Relaxed surfaces of SrCdO2 (R-3m)

Miller indices refer to the conventional cell with roughly a = 3.5 Å, c = 16.8 Å. A slab's termination, or an adsorbate's site, needn't be the most stable one. Unless it was free, the lattice is the bulk crystal's, which may come from another functional.

A (10-14) slab (3 Cd, 6 O and 3 Sr atoms), relaxed in r2SCAN:
12
Lattice="3.5197 0 0 0 6.8682 0 0 0 20.4128" pbc="T T F"
Sr 1.76 1.453 7.652
O 0 3.29 7.734
O 0 6.518 7.827
Cd 1.76 4.936 7.898
O 1.76 1.472 10.125
Sr 0 3.261 10.206
Cd 0 6.695 10.206
O 1.76 5.049 10.287
Cd 1.76 1.585 12.515
O 0 0.003 12.586
O 0 3.231 12.678
Sr 1.76 5.068 12.761

A (10-14) slab with H added as an adsorbate (6 Cd, 1 H, 12 O and 6 Sr atoms, net moment 0.6 μB), relaxed in r2SCAN with the first 16 atoms held:
25
Lattice="-7.0394 0 0 -3.5197 -6.8682 0 0 0 20.4128" pbc="T T F"
Sr -8.799 -5.415 6.402
Sr -5.28 -5.415 6.402
O -7.039 -3.578 6.484
O -3.52 -3.578 6.484
Cd -5.28 -1.932 6.648
Cd -1.76 -1.932 6.648
O -7.039 -0.35 6.577
O -3.52 -0.35 6.577
O -8.799 -5.396 8.875
O -5.28 -5.396 8.875
Sr -7.039 -3.607 8.956
Sr -3.52 -3.607 8.956
O -5.28 -1.819 9.037
O -1.76 -1.819 9.037
Cd -7.039 -0.173 8.956
Cd -3.52 -0.173 8.956
O -7.038 -6.76 11.323
Cd -8.939 -5.36 11.272
Cd -5.142 -5.359 11.269
O -7.04 -0.109 11.312
O -3.521 -3.641 11.418
Sr -5.208 -1.717 11.53
Sr -1.831 -1.719 11.529
O -7.036 -3.461 11.578
H -7.043 -3.982 12.394
